Relaxed surfaces of HfZr4N4 (I4/m)

Miller indices refer to the conventional cell with roughly a = 7.2 Å, c = 4.7 Å. A slab's termination, or an adsorbate's site, needn't be the most stable one. Unless it was free, the lattice is the bulk crystal's, which may come from another functional.

A (100) slab (6 Hf, 24 N and 24 Zr atoms), relaxed in r2SCAN:
54
Lattice="4.6613 0 0 0 14.3524 0 0 0 25.7643" pbc="T T F"
Hf 0 14.13 7.678
N 0 4.816 8.194
N 0 12.16 8.172
Zr 2.331 4.807 8.305
Zr 2.331 12.129 8.445
Zr 0 2.801 8.893
N 2.331 2.886 8.947
N 2.331 10.029 8.871
Zr 0 10.072 9.007
N 0 0.635 9.612
Zr 2.331 0.753 9.638
N 0 7.955 9.603
Zr 2.331 8.048 9.705
N 2.331 5.712 10.226
Zr 0 5.863 10.173
Zr 0 12.909 10.444
N 2.331 12.895 10.463
Hf 2.331 3.538 11.105
Hf 2.331 10.773 11.165
Zr 0 1.372 11.808
N 2.331 1.431 11.809
N 2.331 8.611 11.772
Zr 0 8.607 11.853
Zr 2.331 6.401 12.344
N 0 6.472 12.461
Zr 2.331 13.611 12.516
N 0 13.643 12.596
Zr 0 4.33 13.248
N 2.331 4.297 13.169
N 2.331 11.468 13.304
Zr 0 11.539 13.421
Zr 2.331 9.334 13.911
N 0 2.157 13.955
Zr 2.331 2.216 13.956
N 0 9.329 13.993
Hf 0 7.168 14.6
Hf 0 0.051 14.659
N 0 5.045 15.302
Zr 2.331 5.032 15.32
N 0 12.228 15.538
Zr 2.331 12.078 15.591
Zr 0 2.835 16.126
Zr 0 9.892 16.059
N 2.331 2.953 16.152
N 2.331 9.986 16.161
N 0 0.703 16.817
Zr 2.331 7.868 16.757
Zr 2.331 0.788 16.871
N 0 7.912 16.893
Zr 0 5.812 17.319
Zr 0 13.133 17.459
N 2.331 5.781 17.592
N 2.331 13.124 17.57
Hf 2.331 3.81 18.086

A (100) slab (3 Hf, 12 N and 12 Zr atoms), relaxed in r2SCAN with the first 9 atoms held:
27
Lattice="4.6613 0 0 0 7.1762 0 0 0 25.0553" pbc="T T F"
Zr 0 1.385 11.132
N 2.331 1.449 11.088
Zr 2.331 6.424 11.764
N 0 6.467 11.828
N 2.331 4.297 12.518
Zr 0 4.341 12.582
Zr 2.331 2.203 13.215
N 0 2.139 13.258
Hf 0 0 13.967
N 0 4.817 7.553
Zr 2.331 4.799 7.663
N 2.331 2.824 8.182
Zr 0 2.804 8.287
N 0 0.718 8.939
Zr 2.331 0.799 9.041
Zr 0 5.821 9.547
N 2.331 5.721 9.601
Hf 2.331 3.59 10.428
Zr 2.331 5.022 14.648
N 0 5.017 14.652
Zr 0 2.738 15.432
N 2.331 2.903 15.461
N 0 0.667 16.145
Zr 2.331 0.641 16.158
Zr 0 5.765 16.66
N 2.331 5.735 16.937
Hf 2.331 3.743 17.373

A (101) slab (3 Hf, 12 N and 12 Zr atoms), relaxed in r2SCAN:
27
Lattice="5.584 0 0 0.9728 5.4986 0 0 0 25.9072" pbc="T T F"
Zr 5.616 2.965 7.687
N 4.761 4.835 8.035
Zr 2.816 1.256 8.347
N 1.785 3.44 8.67
Hf 5.579 0.027 9
N 4.621 2.017 9.406
Zr 3.578 4.013 9.751
N 1.831 0.604 10.201
Zr 0.895 2.552 10.631
Zr 3.677 1.28 11.389
N 2.769 3.239 11.802
Zr 1.902 5.281 12.189
N 5.513 1.835 12.601
Hf 4.611 3.867 12.954
N 2.736 0.4 13.306
Zr 1.737 2.453 13.718
N 0.869 4.495 14.105
Zr 4.573 0.956 14.518
Zr 2.743 5.182 15.276
N 0.835 1.632 15.706
Zr 5.645 3.721 16.156
N 3.628 0.219 16.502
Hf 2.67 2.209 16.907
N 1.854 4.294 17.237
Zr 5.433 0.98 17.56
N 4.462 2.899 17.872
Zr 3.606 4.769 18.22

A (110) slab (3 Hf, 12 N and 12 Zr atoms), relaxed in r2SCAN with the first 9 atoms held:
27
Lattice="4.6613 0 0 2.3306 5.0743 0 0 0 29.2116" pbc="T T F"
Hf 2.331 0 12.574
N 2.331 2.014 13.586
Zr 4.661 2.09 13.6
N 4.661 4.063 14.588
Zr 2.331 4.049 14.664
Zr 2.331 1.026 15.559
N 4.661 1.011 15.635
Zr 4.661 2.984 16.623
N 2.331 3.06 16.637
Hf 4.661 0.154 7.681
N 4.661 1.976 8.484
Zr 2.331 1.941 8.661
N 2.331 4.035 9.442
Zr 4.661 3.959 9.548
N 2.331 0.998 10.575
Zr 4.661 0.978 10.572
Zr 2.331 3.008 11.549
N 4.661 3.051 11.569
Hf 2.331 5.056 17.673
Zr 2.331 2.104 18.637
N 4.661 2.002 18.697
N 2.331 4.016 19.74
Zr 4.661 4.063 19.841
Zr 4.661 1.039 20.594
N 2.331 1.071 20.696
Zr 2.331 2.9 21.6
N 4.661 2.884 21.708

A (321) slab (6 Hf, 24 N and 24 Zr atoms), relaxed in r2SCAN:
54
Lattice="5.584 0 0 0.7201 11.7426 0 0 0 25.5039" pbc="T T F"
Zr 0.758 1.785 7.654
N 4.149 9.196 7.873
Zr 1.733 4.85 7.961
N 4.682 0.663 8.183
N 5.527 3.638 8.334
Hf 2.711 7.83 8.275
Zr 3.775 11.092 8.516
N 0.821 6.719 8.701
Zr 3.633 2.483 8.857
Zr 4.603 5.463 9.276
N 1.796 1.199 9.415
Zr 5.411 8.558 9.518
N 2.692 4.335 9.851
Hf 0.776 11.741 10.024
N 3.606 7.429 10.141
Zr 0.924 3.152 10.442
N 4.481 10.561 10.49
Zr 1.743 6.225 10.742
Zr 2.606 9.313 11.154
N 5.465 5.026 11.299
Zr 2.703 0.692 11.469
N 0.762 8.139 11.642
Hf 3.637 3.819 11.827
N 1.653 11.246 12.008
Zr 4.578 6.965 12.172
N 1.806 2.616 12.422
Zr 5.375 10.073 12.48
Zr 5.541 1.387 13.024
N 3.525 8.844 13.082
Zr 0.753 4.495 13.331
N 3.678 0.214 13.496
Hf 1.695 7.641 13.677
N 4.57 3.321 13.862
Zr 2.628 10.768 14.035
N 5.45 6.434 14.205
Zr 2.725 2.146 14.35
Zr 3.588 5.235 14.761
N 0.851 0.899 15.013
Zr 4.407 8.308 15.062
N 1.725 4.031 15.363
Hf 5.275 11.462 15.48
N 2.639 7.125 15.652
Zr 5.505 2.902 15.986
N 3.535 10.261 16.089
Zr 0.728 5.997 16.227
Zr 1.699 8.977 16.647
N 4.51 4.741 16.802
Zr 1.557 0.368 16.988
Hf 2.621 3.63 17.229
N 5.389 7.822 17.17
N 6.233 10.797 17.321
Zr 3.599 6.61 17.542
N 1.183 2.264 17.631
Zr 4.573 9.675 17.85

A (110) slab (6 Hf, 24 N and 24 Zr atoms), relaxed in r2SCAN:
54
Lattice="5.584 0 0 1.6929 8.4717 0 0 0 30.223" pbc="T T F"
Hf 0.172 0.07 7.682
N 1.777 0.873 8.511
Zr 0.803 3.1 8.638
N 5.529 5.088 8.582
Zr 4.59 7.051 8.596
N 6.351 8.06 9.441
N 2.628 3.774 9.511
Zr 3.567 1.721 9.551
Zr 1.737 5.88 9.601
N 5.505 2.554 10.525
Zr 4.5 4.632 10.501
N 3.622 6.773 10.517
Zr 0.901 0.409 10.557
N 2.777 1.28 11.544
Zr 5.41 7.6 11.525
Zr 1.701 3.366 11.599
N 6.404 5.507 11.552
Hf 4.597 2.124 12.546
Hf 2.674 6.354 12.559
Zr 1.895 0.867 13.595
N 0.851 2.96 13.608
Zr 5.535 5.116 13.603
N 4.498 7.19 13.585
N 3.692 1.696 14.584
N 1.751 5.933 14.594
Zr 2.708 3.811 14.67
Zr 6.339 8.039 14.659
N 0.914 0.42 15.629
Zr 5.542 2.543 15.553
N 4.557 4.658 15.639
Zr 3.604 6.786 15.564
Zr 2.715 1.237 16.62
N 1.814 3.393 16.615
Zr 6.355 5.486 16.628
N 5.444 7.636 16.638
Hf 5.575 0 17.664
Hf 3.652 4.229 17.677
Zr 0.964 2.988 18.624
N 1.846 0.847 18.671
N 5.473 5.074 18.679
Zr 4.533 7.225 18.698
Zr 3.749 1.722 19.722
N 2.744 3.8 19.698
Zr 1.765 5.945 19.666
N 6.32 8.052 19.706
Zr 0.929 0.474 20.622
N 5.622 2.58 20.712
Zr 4.683 4.633 20.672
N 3.591 6.765 20.782
N 2.72 1.266 21.641
Zr 1.863 3.253 21.585
Zr 5.353 7.774 21.627
N 6.473 5.481 21.712
Hf 2.493 6.284 22.541

A (132) slab (7 Hf, 28 N and 28 Zr atoms), relaxed in r2SCAN with the first 26 atoms held:
63
Lattice="5.584 0 0 -1.6929 13.2199 0 0 0 27.6116" pbc="T T F"
N 3.776 2.952 11.699
Zr 0.206 9.553 11.666
N 1.026 4.531 12.026
Zr 2.959 11.203 11.982
N 3.837 6.151 12.334
Zr 0.212 12.698 12.378
Zr 4.657 1.129 12.694
N 1.088 7.729 12.66
Hf 1.946 2.714 12.993
Zr 4.818 4.3 13.292
N 1.11 10.919 13.325
Zr 1.986 5.951 13.608
N 3.945 12.498 13.652
N 2.865 0.898 13.959
Zr -0.761 7.446 14.004
N 0.115 2.477 14.286
Zr 1.992 9.096 14.32
Hf -0.72 10.682 14.619
Zr 2.152 12.267 14.918
N 0.137 5.667 14.951
Zr 1.013 0.698 15.234
N 2.972 7.246 15.278
Zr 3.85 2.193 15.629
N 0.199 8.865 15.585
Zr 1.019 3.843 15.946
N 3.034 10.444 15.912
Zr 1.04 2.044 7.697
Zr 3.887 3.611 7.932
Hf 0.899 5.056 8.205
N 1.793 0.278 8.566
N 4.761 1.816 8.751
N 1.95 3.468 9.108
Zr 3.792 9.938 9.334
N 4.811 5.017 9.424
Zr 1.034 11.786 9.46
Hf 3.88 13.189 9.683
Zr 2.939 1.612 9.997
N -0.946 8.273 10.222
N 2.024 9.791 10.408
Zr 0.108 3.186 10.451
Zr 2.912 4.725 10.709
N -0.763 11.375 10.675
Zr -0.003 6.431 11.023
N 2.037 12.954 11.02
Hf 2.85 7.931 11.359
Hf 3.984 5.484 16.249
N 4.756 0.46 16.572
Zr 1.287 7.012 16.676
N 1.986 2.03 16.941
Zr 3.962 8.715 16.869
N 4.784 3.619 17.203
Zr 1.088 10.17 17.207
N 2.19 5.12 17.373
Zr 3.783 11.822 17.595
Hf 2.9 0.198 17.925
Zr 0.172 1.609 18.148
N 2.137 8.41 18.119
Zr 3.023 3.449 18.274
N -0.804 9.96 18.56
N 1.998 11.506 18.876
N -0.585 13.119 19.073
Zr 2.907 9.648 19.549
Zr 0.134 11.37 19.859

A (123) slab (8 Hf, 32 N and 32 Zr atoms), relaxed in r2SCAN with the first 23 atoms held:
72
Lattice="5.584 0 0 -0.9728 15.3696 0 0 0 26.1751" pbc="T T F"
Hf 3.638 0.584 11.695
Zr 4.571 3.599 11.708
Zr -0.046 6.746 11.719
Zr 0.766 9.791 11.672
Zr 1.734 12.938 11.683
N 5.469 1.701 12.389
N 0.836 4.784 12.401
N 1.747 7.838 12.398
N 3.585 14.017 12.391
Zr 1.734 2.887 13.081
Hf 2.666 5.901 13.094
Zr 3.598 8.916 13.107
Zr 4.565 12.063 13.117
Zr -0.206 15.109 13.07
N 3.585 3.965 13.79
N 4.496 7.019 13.787
N -0.137 10.102 13.799
N 0.774 13.156 13.797
Zr 4.565 2.012 14.516
Zr -0.206 5.057 14.469
Zr 0.761 8.204 14.48
Hf 1.693 11.219 14.492
Zr 2.625 14.234 14.505
Hf -0.732 15.237 7.611
Zr 0.964 3.008 7.688
Zr 1.969 6.098 7.722
N 1.837 1.083 8.175
N 2.759 4.19 8.2
N 0.103 13.495 8.231
N 3.675 7.117 8.349
Hf 4.651 5.254 8.812
Zr 3.626 2.272 8.886
Zr -0.201 8.32 8.976
Zr 0.849 11.557 9.011
Zr 1.813 14.557 9.005
N -0.062 3.346 9.614
N 0.842 6.455 9.589
N 1.745 9.576 9.592
N 2.666 12.534 9.615
Zr 2.64 7.702 10.241
Hf 3.578 10.662 10.209
Zr 0.898 1.398 10.338
Zr 1.721 4.459 10.307
Zr 4.528 13.682 10.259
N 2.715 2.521 11.014
N 4.553 8.699 10.967
N -0.116 11.755 10.953
N 0.839 14.82 11.022
N 5.472 0.039 15.244
N 0.783 3.109 15.218
N 2.644 9.289 15.15
N 3.574 12.351 15.248
Zr 2.692 4.113 15.94
Zr 3.603 7.322 15.876
Zr 4.433 10.374 15.86
Hf 1.772 1.163 15.961
Zr -0.132 13.556 15.966
N 3.581 2.259 16.591
N 4.49 5.345 16.609
N -0.242 8.432 16.581
N 1.726 14.609 16.623
Zr 4.498 0.3 17.175
Zr -0.048 3.486 17.21
Zr 1.689 9.425 17.191
Zr 2.792 12.613 17.274
Hf 0.672 6.536 17.379
N 4.317 13.818 17.745
N 1.66 4.683 17.852
N 3.37 10.594 17.877
N 2.59 7.583 17.968
Zr 3.358 5.695 18.485
Zr 4.318 8.845 18.498

A (121) slab (4 Hf, 16 N and 16 Zr atoms), relaxed in r2SCAN with the first 13 atoms held:
36
Lattice="5.584 0 0 -2.6657 8.1314 0 0 0 25.5493" pbc="T T F"
N 0.054 0.075 11.476
N 2.865 1.723 11.454
N 0.115 3.336 11.458
N 0.137 6.594 11.472
Zr 1.013 1.782 12.742
Zr 3.845 0.102 12.763
Zr 3.85 3.326 12.831
Zr 1.019 5.006 12.811
Hf -1.693 6.62 12.787
N 4.748 1.772 14.115
N 1.999 3.385 14.12
N -0.774 5.033 14.097
N 2.061 6.645 14.102
Hf 2.845 7.954 7.634
Zr 2.959 4.89 7.738
Zr 0.235 6.485 7.665
N 3.829 0.027 8.826
N 1.09 4.881 8.812
N -1.699 6.559 8.828
N 3.706 3.359 8.949
Zr 1.93 0.004 10.143
Zr 4.612 1.737 10.104
Hf 1.901 3.291 10.111
Zr -0.724 4.926 10.086
Zr 2.046 6.568 10.2
Hf 2.958 1.814 15.445
Zr 2.986 5.125 15.379
Zr 0.126 6.631 15.412
Zr 5.5 0.206 15.452
Zr 0.297 3.425 15.538
N 1.163 1.732 16.639
N 1.179 5.104 16.672
N 3.721 0.141 16.774
N -1.765 6.724 16.774
Zr 1.868 0.206 17.785
Zr 1.954 6.591 17.828
